Relaxed point defects in HoFe3B4O12 (R32)

Each is one defect in a periodic cell, named by the atoms that it adds and removes. Nearby atoms may have rearranged, and its site needn't be the most stable one. Unless it was free, the lattice is the bulk crystal's, which may come from another functional.

One interstitial O atom (B8Fe6Ho2O25), relaxed in r2SCAN+U with the lattice free:
41
Lattice="-4.8421 2.781 -5.1252 4.7269 2.7652 -5.0253 -0.044 -5.5553 -5.0803" pbc="T T T"
O 0.514 -1.176 -11.422
O -1.563 -0.009 -11.429
B -0.182 0.013 -11.424
O 0.49 1.225 -11.404
Fe 2.022 1.765 -10.127
O -0.899 -1.783 -9.027
O 1.667 0.188 -8.961
O -1.32 1.672 -9.03
B -2.256 -1.822 -8.902
O 0.753 2.778 -8.901
B -0.622 2.857 -8.934
O -3.026 -2.946 -8.828
O 1.817 -2.155 -8.811
B 2.457 -0.933 -8.812
O -2.894 -0.599 -8.842
O -1.194 4.103 -8.839
O 3.838 -0.921 -8.712
Ho -0.383 0.06 -7.736
Fe 2.084 -3.775 -7.613
Fe -4.408 0.058 -7.615
Fe 1.991 3.782 -7.636
O -1.335 -3.982 -6.5
O -2.795 0.577 -6.453
O -2.933 2.957 -6.498
B 2.819 1.244 -6.356
O 4.157 1.431 -6.434
B -2.193 1.817 -6.374
B -0.624 -2.825 -6.327
O -1.189 -1.58 -6.277
O 2.551 -0.119 -6.348
O 1.862 2.173 -6.347
O 1.161 -0.467 -6.243
O -0.831 1.793 -6.237
O 0.723 -3.064 -6.121
Ho 0.03 -5.265 -5.088
Fe 2.013 -1.823 -5.05
Fe 0.407 2.764 -5.06
O -1.446 0.001 -3.858
O 0.619 -1.204 -3.764
B -0.067 -0.006 -3.807
O 0.632 1.184 -3.783
